Relaxed point defects in Al2GeSe (I-42d)

Each is one defect in a periodic cell, named by the atoms that it adds and removes. Nearby atoms may have rearranged, and its site needn't be the most stable one. Unless it was free, the lattice is the bulk crystal's, which may come from another functional.

One interstitial Ge atom (Al24Ge13Se12, charge -2), loosely relaxed in r2SCAN+rVV10:
49
Lattice="2.8534 -8.5601 -5.7731 2.8534 8.5601 -5.7731 8.5601 -2.8534 5.7731" pbc="T T T"
Ge 5.593 2.836 -8.698
Ge 5.722 -2.822 -8.605
Al 4.013 1.549 -7.278
Al 4.262 -4.15 -7.215
Al 7.087 -1.317 -7.223
Ge 6.084 0.771 -6.463
Ge 8.502 -2.84 -5.884
Se 5.655 -5.715 -5.802
Ge 14.219 -2.863 -5.722
Ge 2.841 2.962 -5.696
Se 5.729 5.672 -5.749
Se 6.082 -0.927 -4.586
Al 7.162 -4.241 -4.371
Al 9.81 -1.424 -4.402
Al 7.28 1.44 -4.37
Al 4.166 -7.151 -4.301
Al 12.906 -4.284 -4.263
Al 4.219 4.314 -4.257
Al 3.958 -1.674 -4.083
Se 5.822 -8.584 -3.05
Ge 8.526 -5.714 -2.983
Se 11.279 -2.875 -2.953
Ge 8.693 0.096 -2.886
Se 5.755 2.862 -2.895
Ge 2.753 0.026 -2.849
Se 5.551 -3.195 -2.686
Al 7.055 -1.317 -1.751
Al 7.139 -7.051 -1.506
Al 9.891 -4.369 -1.485
Al 4.273 1.341 -1.488
Al 7.162 4.406 -1.466
Al 9.992 -10.088 -1.449
Al 1.413 -1.315 -1.36
Al 10.047 1.403 -1.399
Al 4.199 -4.698 -1.258
Ge 11.316 -5.696 -0.058
Se 8.583 -2.737 -0.088
Ge 5.771 -0.009 -0.148
Se 8.55 -8.592 -0.045
Se 8.562 2.898 -0.024
Ge 5.919 -5.707 0.113
Al 4.478 -1.419 1.337
Al 10.043 -7.124 1.383
Al 7.205 -4.171 1.411
Al 10.067 -1.384 1.425
Al 7.028 1.428 1.36
Ge 5.752 -2.846 2.84
Se 8.62 -5.667 2.913
Se 8.534 0.024 2.875

One interstitial Ge atom (Al24Ge13Se12, charge -4), loosely relaxed in r2SCAN+rVV10:
49
Lattice="2.8534 -8.5601 -5.7731 2.8534 8.5601 -5.7731 8.5601 -2.8534 5.7731" pbc="T T T"
Ge 5.609 -2.91 -8.713
Se 8.544 -0.031 -8.705
Al 7.047 -1.529 -7.292
Al 4.235 1.476 -7.322
Al 4.235 -4.237 -7.183
Ge 3.013 3.124 -6.071
Ge 8.46 2.738 -5.91
Se 5.728 -5.733 -5.773
Ge 8.448 -2.813 -5.784
Se 5.638 -0.024 -5.842
Ge 2.934 -2.812 -5.7
Se 11.22 -0.042 -5.661
Ge 2.892 8.473 -5.725
Al 4.222 4.412 -4.457
Al 4.173 -7.144 -4.363
Al 12.869 -4.306 -4.397
Al 7.144 1.423 -4.366
Al 7.199 -4.272 -4.282
Al 9.714 -1.336 -4.302
Al 4.27 -1.492 -4.235
Ge 8.614 -5.772 -3.002
Ge 2.81 -5.695 -2.959
Se 5.758 -2.884 -2.874
Se 11.328 -2.866 -2.943
Ge 3.09 0.083 -2.932
Se 5.684 2.954 -2.94
Ge 8.416 0.053 -2.847
Se 10.738 -8.186 -1.939
Al 1.458 -1.164 -1.595
Al 9.951 1.48 -1.592
Al 7.192 -7.095 -1.456
Al 10.012 -4.527 -1.477
Al 4.276 -4.359 -1.538
Al 7.082 4.551 -1.51
Al 4.397 1.387 -1.417
Al 7.908 -0.785 -0.628
Se 8.488 3.057 -0.185
Se 8.522 -3.164 -0.097
Se 2.947 -2.786 -0.059
Ge 5.775 0.093 0.069
Ge 9.547 0.16 1.062
Al 9.997 -7.165 1.32
Al 6.883 -4.374 1.31
Al 4.437 -1.367 1.369
Al 7.36 1.33 1.53
Al 9.531 -2.079 1.921
Se 8.561 -5.593 2.724
Ge 5.684 -2.854 2.772
Al 7.752 -2.022 3.739

One interstitial Ge atom (Al24Ge13Se12, charge +1, atomic moments summing to 0.5 μB), relaxed in r2SCAN+rVV10:
49
Lattice="2.8534 -8.5601 -5.7731 2.8534 8.5601 -5.7731 8.5601 -2.8534 5.7731" pbc="T T T"
Ge 5.697 -2.788 -8.62
Ge 5.718 2.805 -8.639
Al 4.34 -4.197 -7.191
Al 7.117 -1.456 -7.181
Al 4.269 1.53 -7.192
Ge 2.915 -8.527 -5.751
Se 5.761 -5.723 -5.78
Ge 2.891 -2.913 -5.764
Ge 2.871 2.939 -5.769
Ge 8.535 -2.743 -5.71
Se 5.68 0.031 -5.718
Se 11.428 -0.018 -5.736
Ge 8.563 2.775 -5.744
Al 7.264 -4.302 -4.355
Al 4.244 -7.126 -4.31
Al 12.97 -4.166 -4.272
Al 4.17 -1.444 -4.341
Al 7.161 1.471 -4.254
Al 4.179 4.366 -4.278
Al 9.932 -1.411 -4.244
Se 5.741 -8.576 -2.886
Ge 8.541 -5.759 -2.914
Se 5.648 -2.965 -2.938
Ge 2.9 0.011 -2.9
Se 11.396 -2.847 -2.812
Ge 8.553 0.04 -2.819
Se 5.719 2.955 -2.841
Al 10.013 -4.517 -1.462
Al 7.054 -1.574 -1.502
Al 4.315 1.379 -1.497
Al 10.032 -10.075 -1.412
Al 7.147 -7.083 -1.429
Al 4.253 -4.444 -1.383
Al 1.496 -1.288 -1.405
Al 10.074 1.599 -1.443
Al 7.142 4.573 -1.42
Ge 8.552 -0.002 -0.18
Ge 5.701 -0.035 -0.073
Se 8.574 -3.088 -0.032
Se 2.886 -2.849 0.026
Se 8.569 3.125 0.009
Al 10.133 -7.18 1.449
Al 10.077 -1.465 1.445
Al 7.081 1.461 1.414
Al 7.029 -4.345 1.453
Al 4.418 -1.425 1.458
Se 8.658 -5.658 2.856
Ge 5.785 -2.82 2.866
Se 8.602 0.007 2.963

One interstitial Ge atom (Al24Ge13Se12, charge +3, atomic moments summing to 0.5 μB), loosely relaxed in r2SCAN+rVV10:
49
Lattice="2.8534 -8.5601 -5.7731 2.8534 8.5601 -5.7731 8.5601 -2.8534 5.7731" pbc="T T T"
Ge 5.861 -2.83 -8.577
Al 4.383 1.422 -7.333
Al 4.257 -4.265 -7.141
Al 7.254 -1.337 -7.114
Se 5.711 -5.726 -5.763
Ge 8.539 -2.872 -5.77
Se 5.699 0.026 -5.757
Se 11.402 0.009 -5.769
Ge 2.914 2.849 -5.842
Al 12.914 -4.209 -4.381
Al 9.894 -1.408 -4.361
Al 4.416 4.285 -4.378
Al 4.159 -7.093 -4.3
Al 7.199 -4.285 -4.326
Al 4.203 -1.466 -4.33
Al 7.284 1.445 -4.324
Se 5.713 -8.505 -2.899
Ge 8.564 -5.695 -2.912
Ge 2.84 -5.621 -2.881
Se 5.71 -2.863 -2.898
Se 11.406 -2.868 -2.897
Ge 2.883 -0.023 -2.908
Ge 8.563 -0.038 -2.889
Se 5.709 2.82 -2.895
Al 9.954 1.414 -1.562
Al 7.053 4.461 -1.558
Al 9.973 -4.389 -1.46
Al 7.122 -1.35 -1.46
Al 1.432 -1.328 -1.473
Al 7.157 -7.007 -1.441
Al 4.314 -4.361 -1.429
Al 4.26 1.323 -1.443
Al 9.895 -10.163 -1.332
Se 8.491 2.947 -0.112
Ge 5.727 -5.699 -0.007
Ge 11.416 -5.684 -0.024
Se 8.553 -2.865 -0.045
Se 2.906 -2.801 -0.032
Ge 0.064 0.008 0.009
Ge 5.712 0.001 -0.046
Al 10.062 -7.112 1.411
Al 7.032 -4.262 1.424
Al 10.037 -1.537 1.445
Al 4.386 -1.363 1.444
Al 6.989 1.424 1.419
Ge 10.252 1.456 1.478
Ge 5.711 -2.817 2.842
Se 8.569 -5.669 2.857
Se 8.481 -0.104 2.934

One interstitial Ge atom (Al24Ge13Se12, charge -1, atomic moments summing to 0.4 μB), loosely relaxed in r2SCAN+rVV10:
49
Lattice="2.8534 -8.5601 -5.7731 2.8534 8.5601 -5.7731 8.5601 -2.8534 5.7731" pbc="T T T"
Ge 5.732 -2.804 -8.61
Al 7.177 -1.309 -7.307
Al 4.057 1.658 -7.308
Al 4.29 -4.141 -7.202
Ge 6.185 0.821 -6.591
Se 5.673 -5.702 -5.78
Ge 14.195 -2.886 -5.756
Ge 8.501 -2.802 -5.848
Ge 8.518 2.679 -5.783
Se 5.698 5.649 -5.792
Ge 2.845 2.922 -5.648
Se 6.133 -0.749 -4.633
Al 4.158 -7.168 -4.358
Al 7.183 -4.231 -4.351
Al 9.853 -1.408 -4.388
Al 12.899 -4.277 -4.261
Al 4.216 4.311 -4.248
Al 3.999 -1.554 -4.087
Al 7.243 1.376 -4.116
Se 5.844 -8.603 -3.134
Ge 2.734 -5.693 -3.034
Ge 8.534 -5.682 -2.938
Se 11.319 -2.846 -2.93
Ge 2.734 0.039 -2.808
Ge 8.772 0.043 -2.78
Se 5.718 2.87 -2.825
Se 5.615 -3.076 -2.703
Al 7.119 -7.094 -1.558
Al 7.163 -1.343 -1.571
Al 9.983 -10.123 -1.498
Al 9.935 -4.345 -1.475
Al 4.156 -4.587 -1.4
Al 1.369 -1.351 -1.398
Al 4.253 1.328 -1.435
Al 7.147 4.417 -1.417
Al 10.073 1.41 -1.322
Se 8.543 -8.588 -0.102
Ge 5.779 -0.005 -0.111
Ge 11.39 -5.633 -0.05
Se 8.543 -2.847 -0.008
Se 8.549 2.895 0.013
Al 10.044 -7.098 1.293
Al 4.481 -1.478 1.293
Al 7.04 -4.357 1.389
Al 7.015 1.433 1.41
Al 10.03 -1.412 1.454
Ge 5.719 -2.907 2.815
Se 8.579 -5.724 2.868
Se 8.536 0.032 2.895

One interstitial Ge atom (Al24Ge13Se12, charge -3, atomic moments summing to 0.4 μB), loosely relaxed in r2SCAN+rVV10:
49
Lattice="2.8534 -8.5601 -5.7731 2.8534 8.5601 -5.7731 8.5601 -2.8534 5.7731" pbc="T T T"
Ge 5.63 -2.846 -8.74
Al 7.067 -1.506 -7.293
Al 4.228 1.476 -7.325
Al 4.245 -4.151 -7.201
Ge 8.469 2.733 -5.884
Se 5.701 -5.687 -5.793
Ge 8.462 -2.813 -5.802
Se 5.653 -0.005 -5.831
Ge 2.935 -2.768 -5.692
Se 11.215 -0.051 -5.665
Al 12.882 -4.272 -4.456
Al 4.168 -7.141 -4.392
Al 4.201 4.361 -4.415
Al 7.173 -4.241 -4.305
Al 9.717 -1.352 -4.3
Al 7.157 1.419 -4.342
Al 4.294 -1.468 -4.24
Ge 2.803 -5.701 -2.972
Ge 8.558 -5.737 -3.004
Se 11.343 -2.868 -2.971
Se 5.687 -8.574 -2.939
Se 5.758 -2.86 -2.865
Ge 3.073 0.023 -2.875
Se 5.695 2.949 -2.915
Ge 8.435 0.038 -2.829
Se 10.715 -8.074 -1.906
Al 4.305 -4.393 -1.562
Al 9.987 1.461 -1.605
Al 10.032 -4.532 -1.518
Al 1.569 -1.32 -1.489
Al 7.121 4.544 -1.498
Al 7.187 -7.096 -1.448
Al 4.348 1.428 -1.41
Al 7.84 -0.816 -0.637
Ge 11.502 0.157 -0.19
Se 8.499 3.017 -0.176
Se 8.522 -3.184 -0.117
Ge 0.079 -0.082 -0.052
Se 2.956 -2.871 -0.023
Ge 5.712 0.08 0.04
Ge 9.431 0.17 1.117
Al 10.019 -7.175 1.279
Al 6.902 -4.392 1.338
Al 4.419 -1.374 1.392
Al 7.236 1.354 1.526
Al 9.618 -2.121 1.811
Se 8.605 -5.622 2.759
Ge 5.728 -2.831 2.783
Al 7.768 -1.88 3.693

One interstitial Al atom (Al25Ge12Se12, charge +3), relaxed in r2SCAN+rVV10:
49
Lattice="2.8534 -8.5601 -5.7731 2.8534 8.5601 -5.7731 8.5601 -2.8534 5.7731" pbc="T T T"
Se 8.549 0.002 -8.665
Ge 5.794 -2.872 -8.64
Al 4.33 1.487 -7.281
Al 4.305 -4.205 -7.103
Al 7.183 -1.422 -7.149
Se 5.72 -5.72 -5.752
Ge 8.542 -2.867 -5.768
Se 5.688 0.021 -5.779
Ge 2.886 2.885 -5.804
Al 9.892 -1.409 -4.361
Al 4.379 4.282 -4.359
Al 4.18 -7.1 -4.29
Al 7.205 -4.273 -4.315
Al 12.976 -4.154 -4.316
Al 4.201 -1.442 -4.327
Al 7.274 1.439 -4.346
Ge 2.849 -5.653 -2.875
Ge 8.531 -5.685 -2.878
Se 5.707 -2.851 -2.901
Se 11.404 -2.84 -2.879
Ge 2.885 -0.005 -2.9
Ge 8.55 -0.03 -2.903
Se 5.726 2.834 -2.894
Al 10.005 1.366 -1.594
Al 7.062 4.49 -1.565
Al 9.985 -4.389 -1.463
Al 1.45 -1.332 -1.471
Al 7.127 -1.347 -1.463
Al 7.127 -7.037 -1.445
Al 4.314 -4.365 -1.446
Al 4.261 1.341 -1.442
Al 9.887 -10.159 -1.323
Se 8.562 -2.862 -0.053
Ge 5.685 -0.025 -0.053
Se 8.553 -8.547 0.003
Ge 5.72 -5.697 -0.014
Ge 11.413 -5.675 -0.011
Se 2.893 -2.829 -0.026
Ge 0.082 0.03 -0.013
Se 8.598 2.852 0.015
Al 10.096 -7.124 1.418
Al 7.063 -4.287 1.407
Al 10.074 -1.542 1.408
Al 4.371 -1.398 1.445
Al 6.88 1.433 1.418
Al 10.13 1.45 1.443
Ge 5.756 -2.834 2.832
Se 8.576 0.018 2.825
Se 8.594 -5.677 2.85

One interstitial Al atom (Al25Ge12Se12, charge +2, atomic moments summing to 0.4 μB), relaxed in r2SCAN+rVV10:
49
Lattice="2.8534 -8.5601 -5.7731 2.8534 8.5601 -5.7731 8.5601 -2.8534 5.7731" pbc="T T T"
Ge 5.776 -2.836 -8.635
Al 4.355 1.476 -7.278
Al 7.209 -1.431 -7.162
Al 4.283 -4.217 -7.134
Se 5.725 -5.71 -5.765
Ge 8.552 -2.859 -5.766
Se 5.703 0.008 -5.785
Se 11.41 -0.004 -5.768
Ge 2.888 2.845 -5.809
Al 4.348 4.296 -4.363
Al 4.182 -7.106 -4.31
Al 7.233 -4.285 -4.32
Al 12.939 -4.173 -4.326
Al 4.205 -1.45 -4.331
Al 9.886 -1.405 -4.348
Al 7.258 1.44 -4.342
Se 5.711 -8.54 -2.899
Ge 2.857 -5.66 -2.891
Ge 8.573 -5.71 -2.894
Se 5.721 -2.859 -2.899
Se 11.404 -2.835 -2.879
Ge 2.891 -0.018 -2.893
Ge 8.548 -0.013 -2.896
Se 5.709 2.848 -2.911
Al 7.069 4.489 -1.558
Al 9.983 -4.382 -1.459
Al 1.438 -1.33 -1.464
Al 7.124 -1.333 -1.456
Al 4.274 1.351 -1.454
Al 9.977 1.376 -1.542
Al 9.91 -10.173 -1.35
Al 7.153 -7.035 -1.447
Al 4.313 -4.371 -1.449
Se 8.533 2.944 -0.064
Ge 5.723 -5.709 -0.019
Ge 11.41 -5.684 -0.012
Se 8.553 -2.863 -0.038
Se 2.896 -2.825 -0.028
Ge 0.06 0.008 0.006
Ge 5.717 0.026 -0.045
Al 10.081 -7.128 1.42
Al 7.034 -4.279 1.42
Al 10.062 -1.536 1.437
Al 4.392 -1.368 1.422
Al 7.01 1.431 1.425
Al 10.122 1.44 1.442
Ge 5.716 -2.818 2.821
Se 8.575 -5.682 2.861
Se 8.529 -0.076 2.925

Se in place of one Al atom (Al23Ge12Se13, charge +3), relaxed in r2SCAN+rVV10:
48
Lattice="2.8534 -8.5601 -5.7731 2.8534 8.5601 -5.7731 8.5601 -2.8534 5.7731" pbc="T T T"
Ge 5.707 -0.012 -11.469
Ge 5.827 -2.883 -8.667
Ge 5.651 2.758 -8.677
Se 8.636 -0.361 -8.384
Al 4.054 -4.022 -7.386
Al 4.295 1.374 -7.168
Al 7.081 -1.671 -6.999
Se 5.692 -5.35 -6.141
Ge 2.928 2.83 -5.791
Ge 8.749 -2.974 -5.662
Se 5.723 -0.058 -5.69
Al 6.993 -4.204 -4.409
Al 4.28 4.228 -4.365
Se 4.296 -7.168 -4.32
Al 4.07 -1.378 -4.316
Al 7.295 1.42 -4.343
Al 12.857 -4.298 -4.191
Al 9.936 -1.393 -4.246
Ge 8.498 -5.63 -3.037
Se 5.604 -2.824 -2.906
Ge 2.788 0.079 -2.868
Se 5.793 2.857 -2.917
Se 11.374 -2.904 -2.808
Ge 8.554 0.017 -2.84
Al 7.073 -7.069 -1.522
Al 4.306 -4.432 -1.457
Al 7.045 -1.293 -1.451
Al 10.08 1.309 -1.462
Al 4.246 1.448 -1.501
Al 7.229 4.324 -1.483
Al 9.979 -9.994 -1.41
Al 9.792 -4.328 -1.426
Al 1.511 -1.345 -1.392
Se 8.557 -8.523 -0.011
Ge 5.763 -5.713 -0.016
Ge 11.303 -5.62 -0.038
Se 2.918 -2.894 0
Se 8.481 -2.778 -0.013
Ge 5.598 0.067 -0.025
Se 8.668 2.856 -0.005
Al 7.014 1.475 1.34
Al 10.087 -7.143 1.379
Al 7.118 -4.313 1.44
Al 10.061 -1.395 1.4
Al 4.448 -1.476 1.485
Se 8.486 0.048 2.807
Se 8.646 -5.715 2.917
Ge 5.837 -2.887 2.914

Se in place of one Al atom (Al23Ge12Se13, charge +1), relaxed in r2SCAN+rVV10:
48
Lattice="2.8534 -8.5601 -5.7731 2.8534 8.5601 -5.7731 8.5601 -2.8534 5.7731" pbc="T T T"
Ge 5.743 -2.792 -8.74
Ge 5.631 2.787 -8.669
Se 8.638 -0.296 -8.417
Al 4.21 -4.04 -7.362
Al 4.263 1.372 -7.198
Al 7.123 -1.667 -7.099
Se 5.746 -5.405 -6.048
Ge 2.917 2.844 -5.806
Ge 8.582 2.833 -5.769
Ge 8.614 -2.939 -5.698
Se 5.72 -0.052 -5.743
Se 11.402 -0.013 -5.729
Se 4.271 -7.118 -4.353
Al 4.213 4.283 -4.351
Al 7.196 -4.314 -4.312
Al 12.888 -4.226 -4.292
Al 4.145 -1.42 -4.313
Al 9.855 -1.422 -4.291
Al 7.229 1.441 -4.321
Ge 8.487 -5.786 -2.882
Se 5.68 -2.861 -2.905
Se 11.344 -2.894 -2.861
Ge 8.537 0.018 -2.862
Ge 2.849 0.051 -2.892
Se 5.741 2.894 -2.899
Al 9.972 -9.947 -1.478
Al 4.323 -4.416 -1.463
Al 10.028 1.316 -1.456
Al 4.248 1.431 -1.467
Al 7.089 -7.131 -1.429
Al 9.856 -4.399 -1.431
Al 1.496 -1.294 -1.409
Al 7.063 -1.29 -1.437
Al 7.181 4.374 -1.425
Ge 11.356 -11.342 -0.013
Ge 11.379 -5.662 -0.031
Se 2.895 -2.877 -0.015
Se 8.517 -2.815 -0.02
Ge 5.624 0.052 -0.006
Se 8.617 2.854 -0.003
Al 10.084 -7.124 1.388
Al 7.087 -4.302 1.437
Al 10.089 -1.418 1.401
Al 7.017 1.453 1.401
Al 4.427 -1.451 1.49
Se 8.552 0.047 2.819
Se 8.624 -5.703 2.916
Ge 5.795 -2.889 2.913

Se in place of one Al atom (Al23Ge12Se13, charge +2, atomic moments summing to 0.5 μB), relaxed in r2SCAN+rVV10:
48
Lattice="2.8534 -8.5601 -5.7731 2.8534 8.5601 -5.7731 8.5601 -2.8534 5.7731" pbc="T T T"
Ge 5.77 -2.836 -8.714
Ge 5.64 2.774 -8.671
Se 8.635 -0.325 -8.398
Al 4.144 -4.04 -7.365
Al 4.271 1.372 -7.187
Al 7.09 -1.669 -7.063
Se 5.722 -5.396 -6.073
Ge 14.234 -2.811 -5.754
Se 11.405 0.014 -5.758
Ge 2.919 2.84 -5.803
Ge 8.675 -2.944 -5.691
Se 5.719 -0.054 -5.723
Al 4.24 4.26 -4.361
Se 4.284 -7.142 -4.338
Al 7.108 -4.266 -4.347
Al 12.875 -4.253 -4.252
Al 4.118 -1.404 -4.313
Al 9.892 -1.406 -4.269
Al 7.25 1.43 -4.327
Ge 8.498 -5.725 -2.944
Se 5.647 -2.848 -2.899
Ge 8.542 0.018 -2.852
Ge 2.828 0.061 -2.882
Se 5.759 2.881 -2.907
Se 11.355 -2.9 -2.842
Al 9.976 -9.961 -1.455
Al 7.08 -7.095 -1.466
Al 4.312 -4.424 -1.455
Al 10.047 1.316 -1.461
Al 4.254 1.434 -1.483
Al 7.203 4.356 -1.459
Al 9.836 -4.372 -1.424
Al 1.503 -1.315 -1.403
Al 7.06 -1.297 -1.44
Ge 5.736 -5.723 0.002
Ge 11.351 -5.648 -0.028
Se 2.903 -2.881 -0.009
Se 8.505 -2.804 -0.018
Ge 5.62 0.058 -0.014
Se 8.637 2.861 -0.007
Al 10.081 -7.132 1.386
Al 7.097 -4.306 1.438
Al 10.082 -1.412 1.398
Al 7.023 1.463 1.372
Al 4.435 -1.459 1.485
Se 8.531 0.047 2.813
Se 8.632 -5.705 2.917
Ge 5.813 -2.882 2.911

Al in place of one Se atom (Al25Ge12Se11, charge +1), loosely relaxed in r2SCAN+rVV10:
48
Lattice="2.8534 -8.5601 -5.7731 2.8534 8.5601 -5.7731 8.5601 -2.8534 5.7731" pbc="T T T"
Ge 5.569 -2.832 -8.739
Al 7.42 -1.721 -7.621
Al 4.261 1.498 -7.402
Al 4.302 -4.166 -7.143
Al 5.1 -0.788 -6.491
Ge 8.529 -2.786 -5.784
Se 5.683 5.663 -5.761
Se 5.741 -5.647 -5.723
Ge 3.123 -2.508 -5.736
Ge 8.303 2.538 -5.667
Al 9.896 -1.259 -4.46
Al 4.165 -7.096 -4.37
Al 12.827 -4.205 -4.425
Al 7.262 -4.221 -4.262
Al 6.782 0.943 -4.344
Al 4.184 4.221 -4.336
Al 4.635 -1.106 -3.958
Se 11.272 -2.775 -3.068
Se 5.769 -8.521 -3.028
Ge 2.857 -5.629 -2.968
Ge 8.527 -0.024 -2.903
Se 5.626 2.821 -2.868
Se 11.392 2.836 -2.897
Ge 8.518 5.698 -2.899
Ge 8.59 -5.669 -2.82
Ge 2.813 -0.014 -2.779
Se 5.77 -2.931 -2.703
Al 9.982 -10.076 -1.481
Al 9.95 1.3 -1.468
Al 7.081 4.357 -1.476
Al 7.094 -6.996 -1.414
Al 4.257 -4.483 -1.37
Al 10.021 -4.264 -1.439
Al 1.388 -1.392 -1.402
Al 7.252 -1.395 -1.358
Al 4.254 1.346 -1.374
Se 8.67 -8.432 -0.052
Ge 11.401 -0.073 -0.021
Ge 5.777 0.012 -0.029
Se 8.515 2.846 -0.03
Se 8.513 -2.961 0.118
Al 10.218 -6.915 1.425
Al 4.425 -1.437 1.356
Al 6.84 -4.461 1.47
Al 10.082 -1.477 1.484
Al 7.025 1.433 1.49
Se 8.591 0.027 2.924
Ge 8.552 -2.83 5.747

Al in place of one Se atom (Al25Ge12Se11, charge +3), relaxed in r2SCAN+rVV10:
48
Lattice="2.8534 -8.5601 -5.7731 2.8534 8.5601 -5.7731 8.5601 -2.8534 5.7731" pbc="T T T"
Ge 5.573 -2.83 -8.729
Al 7.366 -1.659 -7.504
Al 4.311 -4.316 -7.23
Al 4.305 1.476 -7.234
Al 4.673 -1.21 -6.777
Se 5.745 -5.705 -5.764
Ge 2.895 -2.862 -5.84
Ge 2.885 2.838 -5.761
Ge 8.546 2.817 -5.778
Ge 8.498 -2.786 -5.725
Al 12.856 -4.206 -4.458
Al 4.19 -7.116 -4.36
Al 9.863 -1.275 -4.418
Al 4.221 4.296 -4.362
Al 7.223 -4.275 -4.289
Al 4.053 -1.599 -4.024
Al 7.4 1.664 -4.033
Se 5.75 -8.519 -2.954
Se 11.335 -2.795 -2.995
Ge 2.89 -5.712 -2.885
Ge 8.582 -5.706 -2.877
Ge 2.844 0.078 -2.855
Ge 8.549 5.71 -2.883
Se 5.715 -2.916 -2.783
Ge 8.545 -0.041 -2.828
Se 5.658 2.941 -2.81
Al 10 -10.087 -1.477
Al 9.954 -4.287 -1.493
Al 7.154 -7.028 -1.435
Al 4.245 -4.398 -1.372
Al 7.14 -1.357 -1.377
Al 1.436 -1.35 -1.444
Al 4.322 1.32 -1.395
Al 10.005 1.337 -1.446
Al 7.121 4.445 -1.407
Se 8.604 -8.522 -0.037
Se 8.568 -2.872 0.029
Se 2.86 -2.832 0.018
Ge 0.033 0.031 -0.039
Ge 5.753 0.014 0.021
Se 8.539 2.862 -0.033
Al 4.423 -1.41 1.429
Al 10.069 -1.423 1.425
Al 7.062 1.449 1.449
Al 10.065 -7.147 1.496
Al 7.008 -4.293 1.458
Se 8.572 -5.703 2.869
Se 8.571 -0.005 2.862

Al in place of one Se atom (Al25Ge12Se11, charge -1), loosely relaxed in r2SCAN+rVV10:
48
Lattice="2.8534 -8.5601 -5.7731 2.8534 8.5601 -5.7731 8.5601 -2.8534 5.7731" pbc="T T T"
Ge 5.652 -2.93 -8.789
Al 4.6 1.184 -7.45
Al 6.776 -1.249 -7.422
Al 4.241 -4.177 -7.259
Se 5.712 -5.687 -5.856
Ge 8.28 -2.606 -5.828
Se 11.372 -0.007 -5.798
Ge 3.178 2.589 -5.794
Ge 14.242 -2.825 -5.726
Se 5.725 5.695 -5.729
Al 5.693 0.026 -5.354
Al 4.209 -7.054 -4.381
Al 12.862 -4.32 -4.394
Al 7.181 -4.226 -4.359
Al 4.147 -1.585 -4.302
Al 9.793 -1.375 -4.348
Al 4.26 4.197 -4.324
Al 7.31 1.528 -4.212
Se 5.696 -8.5 -2.952
Ge 8.55 -5.687 -2.959
Se 11.339 -2.894 -3
Ge 2.88 -5.639 -2.935
Se 5.679 -2.937 -2.804
Ge 2.839 -0.102 -2.843
Ge 8.63 0.04 -2.782
Se 11.435 2.844 -2.836
Se 5.755 2.932 -2.768
Al 7.123 -6.996 -1.467
Al 9.958 -4.374 -1.471
Al 7.14 -1.343 -1.455
Al 4.287 1.306 -1.485
Al 10.007 -10.057 -1.448
Al 4.293 -4.431 -1.366
Al 1.409 -1.329 -1.355
Al 10.181 1.194 -1.368
Al 7.02 4.557 -1.388
Se 8.538 2.855 -0.07
Ge 11.333 -5.759 -0.043
Se 8.583 -2.84 0.013
Ge 5.713 -0.001 -0.027
Ge 5.791 -5.672 0.063
Al 10.026 -7.143 1.414
Al 10.182 -1.495 1.438
Al 4.387 -1.39 1.445
Al 7.055 1.437 1.397
Al 7.069 -4.241 1.495
Se 8.592 -0.022 2.81
Ge 5.695 -2.811 2.917

Al in place of one Se atom (Al25Ge12Se11, charge -3), relaxed in r2SCAN+rVV10:
48
Lattice="2.8534 -8.5601 -5.7731 2.8534 8.5601 -5.7731 8.5601 -2.8534 5.7731" pbc="T T T"
Ge 5.746 -2.911 -8.667
Ge 5.628 2.874 -8.655
Al 4.253 -4.163 -7.231
Al 7.073 -1.488 -7.166
Al 4.283 1.414 -7.188
Se 5.668 -5.742 -5.795
Ge 8.545 -2.903 -5.833
Al 5.693 -0.011 -5.802
Se 11.368 -0.043 -5.793
Se 5.703 5.685 -5.769
Ge 14.222 -2.871 -5.716
Ge 8.586 2.853 -5.725
Al 7.213 -4.297 -4.364
Al 9.795 -1.464 -4.357
Al 4.238 -1.424 -4.418
Al 7.136 1.381 -4.396
Al 4.147 -7.131 -4.279
Al 4.164 4.21 -4.339
Al 12.915 -4.305 -4.246
Se 5.735 -8.591 -2.951
Ge 8.52 -5.748 -2.914
Se 5.685 -2.935 -2.876
Se 11.321 -2.858 -2.949
Ge 2.813 -0.08 -2.909
Ge 8.583 0.061 -2.92
Se 5.722 2.882 -2.852
Al 7.141 -1.331 -1.552
Al 7.087 -7.055 -1.451
Al 9.972 -4.4 -1.497
Al 4.251 1.311 -1.514
Al 9.97 -10.103 -1.432
Al 4.289 -4.446 -1.438
Al 1.392 -1.319 -1.403
Al 9.983 1.327 -1.429
Al 7.144 4.361 -1.431
Se 8.579 -2.829 -0.052
Ge 5.708 -0.021 -0.084
Ge 11.419 0.006 -0.067
Ge 11.35 -5.72 -0.022
Se 8.56 2.839 0.012
Al 10.061 -7.14 1.399
Al 7.077 -4.247 1.398
Al 4.392 -1.42 1.405
Al 10.134 -1.422 1.416
Al 7.007 1.397 1.41
Se 8.547 -5.695 2.886
Ge 5.712 -2.863 2.864
Se 8.537 -0.029 2.865
